Relaxed structures from a DFT study of HNEt2 adsorbed on TiN(111), with a full layer of NH in the places of the next N

They can include metastable forms and reference structures, such as a clean host or a free molecule. Learned potentials proposed many of the starting structures, and made any amorphous part.

A slab (C4H23N49O12Ti48), relaxed in r2SCAN+rVV10 with the first 48 atoms held:
136
Lattice="10.3475 0 0 -5.1737 8.9612 0 0 0 31" pbc="T T F"
O 1.725 0 5
O 6.898 0 5
O -0.862 1.494 5
O 4.311 1.494 5
O 1.725 2.987 5
O 6.898 2.987 5
O -0.862 4.481 5
O 4.311 4.481 5
O -3.449 5.974 5
O 1.725 5.974 5
O -0.862 7.468 5
O 4.311 7.468 5
Ti 3.449 0 5.95
Ti 8.623 0 5.95
Ti 0.862 1.494 5.95
Ti 6.036 1.494 5.95
Ti -1.725 2.987 5.95
Ti 3.449 2.987 5.95
Ti 0.862 4.481 5.95
Ti 6.036 4.481 5.95
Ti -1.725 5.974 5.95
Ti 3.449 5.974 5.95
Ti -4.311 7.468 5.95
Ti 0.862 7.468 5.95
N 0 0 7.17
N 5.174 0 7.17
N 2.587 1.494 7.17
N 7.761 1.494 7.17
N 0 2.987 7.17
N 5.174 2.987 7.17
N -2.587 4.481 7.17
N 2.587 4.481 7.17
N 0 5.974 7.17
N 5.174 5.974 7.17
N -2.587 7.468 7.17
N 2.587 7.468 7.17
Ti 1.725 0 8.389
Ti 6.898 0 8.389
Ti -0.862 1.494 8.389
Ti 4.311 1.494 8.389
Ti 1.725 2.987 8.389
Ti 6.898 2.987 8.389
Ti -0.862 4.481 8.389
Ti 4.311 4.481 8.389
Ti -3.449 5.974 8.389
Ti 1.725 5.974 8.389
Ti -0.862 7.468 8.389
Ti 4.311 7.468 8.389
N 3.449 0 9.611
N 8.623 0 9.611
N 0.863 1.493 9.611
N 6.036 1.494 9.609
N -1.724 2.988 9.609
N 3.449 2.988 9.611
N 0.863 4.481 9.611
N 6.036 4.482 9.611
N -1.724 5.975 9.611
N 3.449 5.975 9.612
N -4.312 7.468 9.612
N 0.862 7.468 9.61
Ti 0.002 0 10.838
Ti 5.176 0.003 10.833
Ti 2.586 1.494 10.836
Ti 7.759 1.498 10.83
Ti -0.001 2.988 10.833
Ti 5.174 2.986 10.832
Ti -2.585 4.481 10.832
Ti 2.587 4.481 10.838
Ti 0.001 5.976 10.835
Ti 5.174 5.976 10.839
Ti -2.586 7.468 10.837
Ti 2.587 7.468 10.838
N 6.896 0.002 12.047
N -0.862 1.497 12.047
N 6.899 2.986 12.049
N 4.312 1.493 12.05
N 1.725 2.987 12.05
N -0.862 4.48 12.05
N 4.311 4.482 12.052
N -3.449 5.976 12.051
N 1.726 5.974 12.055
N -0.862 7.468 12.05
N 4.313 7.466 12.057
N -3.449 8.96 12.056
Ti 3.451 0.003 13.284
Ti 8.623 0.007 13.268
Ti 0.871 1.502 13.283
Ti 6.04 1.493 13.284
Ti -1.72 2.987 13.284
Ti 3.458 2.992 13.281
Ti 0.865 4.485 13.285
Ti 6.041 4.48 13.274
Ti -1.727 5.972 13.281
Ti 3.449 5.982 13.303
Ti -4.311 7.476 13.302
Ti 0.857 7.468 13.282
N -0.004 0.006 14.354
N 2.59 1.497 14.356
N 7.763 1.491 14.356
N 0.002 2.986 14.358
N 5.176 2.988 14.355
N -2.588 4.48 14.355
N 2.59 4.478 14.355
N -0.002 5.974 14.356
N 5.176 5.972 14.354
N -2.584 7.465 14.355
N 2.586 7.475 14.354
N 0.001 8.96 14.359
H 10.279 0.089 15.362
H 2.598 1.497 15.37
H 7.754 1.486 15.371
H -0.007 2.984 15.373
H 5.18 2.972 15.37
H 2.58 4.425 15.367
H 7.756 4.459 15.369
H 5.219 5.882 15.362
H -0.023 5.958 15.37
H -2.55 7.437 15.368
H 2.528 7.563 15.362
H -0.009 8.956 15.373
H 2.149 6.083 16.696
H 4.427 7.257 16.656
H -3.766 8.645 16.696
H 4.32 4.858 17.066
H 6.559 6.152 17.065
N 4.628 6.911 17.593
C 2.458 5.756 17.692
C -3.636 8.213 17.692
C 3.968 5.626 17.783
C 6.07 6.84 17.782
H 1.975 4.795 17.886
H -2.562 8.152 17.884
H 2.094 6.482 18.421
H -4.082 8.891 18.421
H 4.246 5.264 18.778
H 6.245 6.418 18.777

A slab (C4H23N49O12Ti48), relaxed in r2SCAN+rVV10 with the first 48 atoms held:
136
Lattice="10.3475 0 0 -5.1737 8.9612 0 0 0 31" pbc="T T F"
O 1.725 0 5
O 6.898 0 5
O -0.862 1.494 5
O 4.311 1.494 5
O 1.725 2.987 5
O 6.898 2.987 5
O -0.862 4.481 5
O 4.311 4.481 5
O -3.449 5.974 5
O 1.725 5.974 5
O -0.862 7.468 5
O 4.311 7.468 5
Ti 3.449 0 5.95
Ti 8.623 0 5.95
Ti 0.862 1.494 5.95
Ti 6.036 1.494 5.95
Ti -1.725 2.987 5.95
Ti 3.449 2.987 5.95
Ti 0.862 4.481 5.95
Ti 6.036 4.481 5.95
Ti -1.725 5.974 5.95
Ti 3.449 5.974 5.95
Ti -4.311 7.468 5.95
Ti 0.862 7.468 5.95
N 0 0 7.17
N 5.174 0 7.17
N 2.587 1.494 7.17
N 7.761 1.494 7.17
N 0 2.987 7.17
N 5.174 2.987 7.17
N -2.587 4.481 7.17
N 2.587 4.481 7.17
N 0 5.974 7.17
N 5.174 5.974 7.17
N -2.587 7.468 7.17
N 2.587 7.468 7.17
Ti 1.725 0 8.389
Ti 6.898 0 8.389
Ti -0.862 1.494 8.389
Ti 4.311 1.494 8.389
Ti 1.725 2.987 8.389
Ti 6.898 2.987 8.389
Ti -0.862 4.481 8.389
Ti 4.311 4.481 8.389
Ti -3.449 5.974 8.389
Ti 1.725 5.974 8.389
Ti -0.862 7.468 8.389
Ti 4.311 7.468 8.389
N 3.45 0.001 9.612
N 8.623 0.001 9.611
N 0.862 1.494 9.611
N 6.036 1.494 9.612
N -1.725 2.987 9.611
N 3.449 2.987 9.61
N 0.862 4.481 9.61
N 6.037 4.48 9.61
N -1.724 5.975 9.61
N 3.449 5.975 9.609
N -4.31 7.469 9.61
N 0.862 7.469 9.611
Ti 0 0.001 10.834
Ti 5.175 0.002 10.84
Ti 2.588 1.496 10.836
Ti 7.761 1.494 10.839
Ti 0.003 2.988 10.835
Ti 5.176 2.986 10.836
Ti -2.587 4.482 10.837
Ti 2.584 4.484 10.83
Ti 0.001 5.976 10.834
Ti 5.174 5.979 10.829
Ti -2.587 7.467 10.836
Ti 2.589 7.467 10.831
N 4.311 4.482 12.041
N 1.725 5.974 12.05
N 4.313 7.469 12.05
N 6.897 0.005 12.055
N -0.861 1.493 12.051
N 4.315 1.494 12.057
N 1.725 2.989 12.052
N 6.897 2.985 12.056
N -0.859 4.481 12.051
N -3.449 5.976 12.051
N -0.861 7.468 12.051
N -3.45 8.96 12.051
Ti 3.453 0.004 13.282
Ti 8.623 0.001 13.28
Ti 0.859 1.492 13.283
Ti 6.031 1.512 13.317
Ti -1.722 2.991 13.282
Ti 3.446 2.99 13.279
Ti 0.868 4.481 13.29
Ti 6.044 4.489 13.276
Ti -1.714 5.981 13.282
Ti 3.452 5.977 13.27
Ti -4.308 7.466 13.292
Ti 0.869 7.472 13.28
N 2.585 1.491 14.347
N -2.581 4.483 14.344
N -0.001 0 14.358
N 7.764 1.494 14.361
N 0 2.986 14.359
N 5.169 2.999 14.355
N 2.594 4.482 14.356
N 0.003 5.976 14.358
N 5.172 5.969 14.355
N -2.584 7.468 14.358
N 2.589 7.467 14.353
N 0 8.96 14.361
H 5.06 3.191 15.349
H 2.566 1.461 15.359
H 7.791 1.45 15.374
H -0.005 2.971 15.373
H -2.559 4.478 15.356
H 2.653 4.512 15.368
H 5.099 5.915 15.366
H 0.007 5.967 15.373
H 2.592 7.444 15.368
H -2.583 7.459 15.373
H 0.007 8.907 15.374
H 5.162 8.944 15.373
H 4.526 1.653 16.783
H 6.743 2.964 16.76
H 2.374 2.934 16.898
H 6.668 5.471 16.875
N 4.916 3.539 17.552
C 4.267 2.239 17.672
C 6.369 3.477 17.654
C 6.962 4.872 17.74
H 2.268 1.427 17.821
C 2.762 2.399 17.768
H -2.295 4.831 17.774
H 4.557 4.158 18.273
H 4.641 1.676 18.546
H 6.693 2.879 18.525
H 6.621 5.386 18.643
H 2.484 2.96 18.665

A slab (C4H23N49O12Ti48), relaxed in r2SCAN+rVV10 with the first 48 atoms held:
136
Lattice="10.3475 0 0 -5.1737 8.9612 0 0 0 31" pbc="T T F"
O 1.725 0 5
O 6.898 0 5
O -0.862 1.494 5
O 4.311 1.494 5
O 1.725 2.987 5
O 6.898 2.987 5
O -0.862 4.481 5
O 4.311 4.481 5
O -3.449 5.974 5
O 1.725 5.974 5
O -0.862 7.468 5
O 4.311 7.468 5
Ti 3.449 0 5.95
Ti 8.623 0 5.95
Ti 0.862 1.494 5.95
Ti 6.036 1.494 5.95
Ti -1.725 2.987 5.95
Ti 3.449 2.987 5.95
Ti 0.862 4.481 5.95
Ti 6.036 4.481 5.95
Ti -1.725 5.974 5.95
Ti 3.449 5.974 5.95
Ti -4.311 7.468 5.95
Ti 0.862 7.468 5.95
N 0 0 7.17
N 5.174 0 7.17
N 2.587 1.494 7.17
N 7.761 1.494 7.17
N 0 2.987 7.17
N 5.174 2.987 7.17
N -2.587 4.481 7.17
N 2.587 4.481 7.17
N 0 5.974 7.17
N 5.174 5.974 7.17
N -2.587 7.468 7.17
N 2.587 7.468 7.17
Ti 1.725 0 8.389
Ti 6.898 0 8.389
Ti -0.862 1.494 8.389
Ti 4.311 1.494 8.389
Ti 1.725 2.987 8.389
Ti 6.898 2.987 8.389
Ti -0.862 4.481 8.389
Ti 4.311 4.481 8.389
Ti -3.449 5.974 8.389
Ti 1.725 5.974 8.389
Ti -0.862 7.468 8.389
Ti 4.311 7.468 8.389
N 3.449 0 9.611
N 8.623 0 9.61
N 0.863 1.493 9.611
N 6.036 1.494 9.61
N -1.724 2.988 9.611
N 3.449 2.987 9.611
N 0.862 4.48 9.61
N 6.036 4.481 9.611
N -1.725 5.974 9.611
N 3.45 5.974 9.61
N -4.311 7.468 9.611
N 0.862 7.468 9.609
Ti 0.001 0.001 10.837
Ti 5.177 0.001 10.833
Ti 2.587 1.494 10.838
Ti 7.761 1.495 10.833
Ti 0 2.989 10.835
Ti 5.174 2.988 10.835
Ti -2.587 4.481 10.837
Ti 2.587 4.481 10.834
Ti 0.003 5.975 10.832
Ti 5.174 5.974 10.837
Ti -2.588 7.468 10.839
Ti 2.586 7.469 10.831
N 6.898 0 12.05
N -0.861 4.48 12.05
N 1.724 5.975 12.05
N -0.86 7.468 12.049
N 4.313 7.468 12.05
N 1.723 0 12.056
N -0.861 1.494 12.051
N 4.313 1.495 12.05
N 1.724 2.987 12.053
N 6.898 2.988 12.052
N 4.313 4.481 12.051
N 6.897 5.974 12.056
Ti 3.455 0.008 13.28
Ti 8.619 0.001 13.275
Ti 0.868 1.494 13.293
Ti 6.038 1.5 13.284
Ti -1.721 2.985 13.283
Ti 3.453 2.997 13.284
Ti 0.864 4.481 13.284
Ti 6.041 4.488 13.293
Ti -1.719 5.974 13.28
Ti 3.446 5.981 13.275
Ti -4.306 7.472 13.297
Ti 0.861 7.471 13.285
N -2.58 7.469 14.348
N 5.173 0.001 14.357
N 2.593 1.497 14.352
N 7.762 1.492 14.355
N 0.001 2.986 14.36
N 5.175 2.99 14.36
N -2.581 4.479 14.351
N 2.588 4.484 14.355
N -0.001 5.975 14.357
N 5.171 5.978 14.359
N 2.587 7.469 14.354
N 5.171 8.958 14.359
H 2.617 1.502 15.365
H 7.753 1.479 15.37
H -0.006 2.988 15.375
H 5.168 2.968 15.374
H -2.557 4.454 15.365
H 2.579 4.478 15.37
H 0.003 5.963 15.372
H 5.071 5.962 15.368
H -2.513 7.457 15.358
H 2.576 7.459 15.369
H 0.004 8.954 15.372
H 5.072 8.956 15.368
H 1.025 1.021 16.772
H 6.178 4.913 16.764
H -4.04 7.448 16.753
H -1.987 6.152 17.026
H -1.976 8.726 17.033
C 1.527 0.937 17.739
C 6.681 4.991 17.731
N -3.572 7.444 17.658
C -2.786 6.226 17.79
C -2.776 8.656 17.796
H 2.128 1.839 17.877
H 7.274 4.084 17.867
H 0.765 0.903 18.519
H 5.919 5.029 18.511
H -2.278 6.271 18.759
H -2.27 8.603 18.765

A slab (C4H23N49O12Ti48), relaxed in rev-vdW-DF2 with the first 48 atoms held:
136
Lattice="10.362 0 0 -5.181 8.9737 0 0 0 31.0434" pbc="T T F"
O 1.727 0 5.007
O 6.908 0 5.007
O -0.863 1.496 5.007
O 4.317 1.496 5.007
O 1.727 2.991 5.007
O 6.908 2.991 5.007
O -0.863 4.487 5.007
O 4.317 4.487 5.007
O -3.454 5.982 5.007
O 1.727 5.982 5.007
O -0.863 7.479 5.007
O 4.317 7.479 5.007
Ti 3.454 0 5.958
Ti 8.635 0 5.958
Ti 0.863 1.496 5.958
Ti 6.045 1.496 5.958
Ti -1.727 2.991 5.958
Ti 3.454 2.991 5.958
Ti 0.863 4.487 5.958
Ti 6.045 4.487 5.958
Ti -1.727 5.982 5.958
Ti 3.454 5.982 5.958
Ti -4.317 7.479 5.958
Ti 0.863 7.479 5.958
N 0 0 7.18
N 5.181 0 7.18
N 2.591 1.496 7.18
N 7.772 1.496 7.18
N 0 2.991 7.18
N 5.181 2.991 7.18
N -2.591 4.487 7.18
N 2.591 4.487 7.18
N 0 5.982 7.18
N 5.181 5.982 7.18
N -2.591 7.479 7.18
N 2.591 7.479 7.18
Ti 1.727 0 8.401
Ti 6.908 0 8.401
Ti -0.863 1.496 8.401
Ti 4.317 1.496 8.401
Ti 1.727 2.991 8.401
Ti 6.908 2.991 8.401
Ti -0.863 4.487 8.401
Ti 4.317 4.487 8.401
Ti -3.454 5.982 8.401
Ti 1.727 5.982 8.401
Ti -0.863 7.479 8.401
Ti 4.317 7.479 8.401
N 3.454 0 9.624
N 8.635 0 9.624
N 0.864 1.496 9.624
N 6.045 1.496 9.623
N -1.727 2.992 9.623
N 3.454 2.992 9.624
N 0.864 4.487 9.624
N 6.044 4.488 9.624
N -1.727 5.983 9.623
N 3.454 5.983 9.625
N -4.318 7.479 9.625
N 0.864 7.478 9.624
Ti 5.182 0.003 10.849
Ti 7.771 1.499 10.848
Ti -0.001 2.992 10.849
Ti 5.182 2.991 10.848
Ti -2.589 4.487 10.848
Ti 0.001 5.984 10.85
Ti 0.001 0.001 10.853
Ti 2.59 1.496 10.85
Ti 2.591 4.488 10.853
Ti 5.181 5.984 10.854
Ti -2.589 7.479 10.852
Ti 2.591 7.479 10.853
N 1.727 0 12.07
N 6.907 0.001 12.065
N -0.864 1.498 12.066
N 4.318 1.495 12.066
N 1.727 2.991 12.066
N 6.909 2.99 12.066
N -0.864 4.486 12.066
N 4.316 4.488 12.067
N -3.454 5.984 12.067
N 1.728 5.983 12.07
N -0.863 7.479 12.066
N 4.318 7.477 12.073
Ti 3.455 0.003 13.299
Ti 8.636 0.005 13.291
Ti 0.87 1.503 13.298
Ti 6.048 1.494 13.299
Ti -1.724 2.991 13.299
Ti 3.461 2.994 13.296
Ti 0.864 4.49 13.298
Ti 6.048 4.485 13.292
Ti -1.731 5.981 13.295
Ti 3.453 5.988 13.314
Ti -4.317 7.484 13.312
Ti 0.858 7.478 13.298
N -0.001 0.004 14.381
N 2.592 1.498 14.382
N 7.773 1.494 14.383
N 0.002 2.992 14.384
N 5.182 2.992 14.381
N 2.591 4.484 14.377
N 7.77 4.487 14.381
N -0.003 5.982 14.381
N 5.182 5.98 14.38
N -2.589 7.476 14.38
N 2.589 7.482 14.382
N 0 8.972 14.384
H 10.325 0.059 15.402
H 2.597 1.494 15.406
H 7.765 1.492 15.407
H -0.007 2.989 15.408
H 5.185 2.978 15.405
H 2.576 4.433 15.398
H 7.767 4.472 15.405
H 5.215 5.913 15.399
H -0.03 5.967 15.404
H -2.558 7.458 15.402
H 2.533 7.547 15.401
H -0.008 8.97 15.408
H 1.965 6.032 16.815
H 4.277 7.072 16.883
H -3.896 8.308 16.915
H 4.067 4.63 17.117
H 6.37 5.788 17.226
C 2.238 5.591 17.787
N 4.471 6.63 17.789
H 1.694 4.638 17.882
C 3.741 5.369 17.887
C -3.748 7.836 17.9
C 5.913 6.487 17.968
H -2.665 7.723 18.055
H 1.896 6.271 18.581
H -4.144 8.516 18.668
H 3.987 4.922 18.865
H 6.078 6.029 18.958

A slab (C4H23N49O12Ti48), relaxed in vdW-DF2 with the first 48 atoms held:
136
Lattice="10.6041 0 0 -5.3021 9.1834 0 0 0 31.7688" pbc="T T F"
O 1.768 0 5.124
O 7.069 0 5.124
O -0.883 1.531 5.124
O 4.418 1.531 5.124
O 1.768 3.061 5.124
O 7.069 3.061 5.124
O -0.883 4.592 5.124
O 4.418 4.592 5.124
O -3.535 6.122 5.124
O 1.768 6.122 5.124
O -0.883 7.653 5.124
O 4.418 7.653 5.124
Ti 3.534 0 6.098
Ti 8.837 0 6.098
Ti 0.883 1.531 6.098
Ti 6.186 1.531 6.098
Ti -1.768 3.061 6.098
Ti 3.534 3.061 6.098
Ti 0.883 4.592 6.098
Ti 6.186 4.592 6.098
Ti -1.768 6.122 6.098
Ti 3.534 6.122 6.098
Ti -4.418 7.653 6.098
Ti 0.883 7.653 6.098
N 0 0 7.348
N 5.302 0 7.348
N 2.651 1.531 7.348
N 7.953 1.531 7.348
N 0 3.061 7.348
N 5.302 3.061 7.348
N -2.651 4.592 7.348
N 2.651 4.592 7.348
N 0 6.122 7.348
N 5.302 6.122 7.348
N -2.651 7.653 7.348
N 2.651 7.653 7.348
Ti 1.768 0 8.597
Ti 7.069 0 8.597
Ti -0.883 1.531 8.597
Ti 4.418 1.531 8.597
Ti 1.768 3.061 8.597
Ti 7.069 3.061 8.597
Ti -0.883 4.592 8.597
Ti 4.418 4.592 8.597
Ti -3.535 6.122 8.597
Ti 1.768 6.122 8.597
Ti -0.883 7.653 8.597
Ti 4.418 7.653 8.597
N 3.535 0 9.847
N 8.837 0 9.848
N 0.884 1.531 9.847
N 6.186 1.531 9.847
N -1.767 3.062 9.847
N 3.535 3.062 9.847
N 0.884 4.592 9.847
N 6.186 4.592 9.848
N -1.767 6.123 9.847
N 3.535 6.123 9.848
N -4.418 7.653 9.848
N 0.884 7.653 9.847
Ti 0.001 0.002 11.105
Ti 5.304 0.003 11.101
Ti 2.651 1.531 11.102
Ti 7.952 1.534 11.101
Ti -0.001 3.062 11.101
Ti 5.302 3.061 11.101
Ti -2.649 4.593 11.101
Ti 2.651 4.592 11.104
Ti 0.001 6.124 11.102
Ti 5.302 6.124 11.106
Ti -2.649 7.654 11.104
Ti 2.651 7.654 11.105
N 1.767 0 12.348
N 7.068 0.001 12.345
N -0.884 1.532 12.345
N 4.419 1.53 12.346
N 1.767 3.061 12.345
N 7.07 3.06 12.345
N -0.884 4.591 12.345
N 4.417 4.591 12.345
N -3.534 6.123 12.345
N 1.768 6.122 12.348
N -0.883 7.653 12.345
N 4.419 7.652 12.349
Ti 3.536 0.004 13.613
Ti 8.838 0.004 13.607
Ti 0.89 1.537 13.614
Ti 6.189 1.53 13.616
Ti -1.764 3.061 13.616
Ti 3.541 3.065 13.613
Ti 0.884 4.595 13.613
Ti 6.189 4.591 13.607
Ti -1.77 6.122 13.613
Ti 3.534 6.127 13.624
Ti -4.418 7.659 13.623
Ti 0.879 7.653 13.613
N -0.001 0.002 14.694
N 2.652 1.532 14.695
N 7.954 1.529 14.696
N 0.001 3.061 14.697
N 5.303 3.062 14.694
N 2.652 4.59 14.691
N 7.952 4.591 14.695
N -0.002 6.122 14.695
N 5.302 6.121 14.69
N -2.65 7.651 14.693
N 2.65 7.655 14.694
N 0 9.182 14.697
H -0.02 0.042 15.713
H 2.655 1.53 15.715
H 7.951 1.526 15.716
H -0.003 3.059 15.717
H 5.304 3.055 15.714
H 2.638 4.556 15.708
H 7.948 4.583 15.715
H -0.014 6.112 15.715
H 5.323 6.076 15.706
H -2.628 7.645 15.711
H 2.614 7.695 15.712
H -0.005 9.18 15.717
H 2.106 6.228 17.284
H 4.426 7.273 17.339
H -3.988 8.53 17.339
H 4.219 4.825 17.521
H 6.532 5.999 17.591
C 2.389 5.76 18.232
N 4.64 6.817 18.227
H 1.856 4.808 18.303
C 3.906 5.537 18.308
C -3.799 8.037 18.297
C 6.105 6.672 18.36
H -2.717 7.918 18.402
H 2.056 6.408 19.045
H -4.158 8.69 19.094
H 4.162 5.075 19.267
H 6.299 6.201 19.328
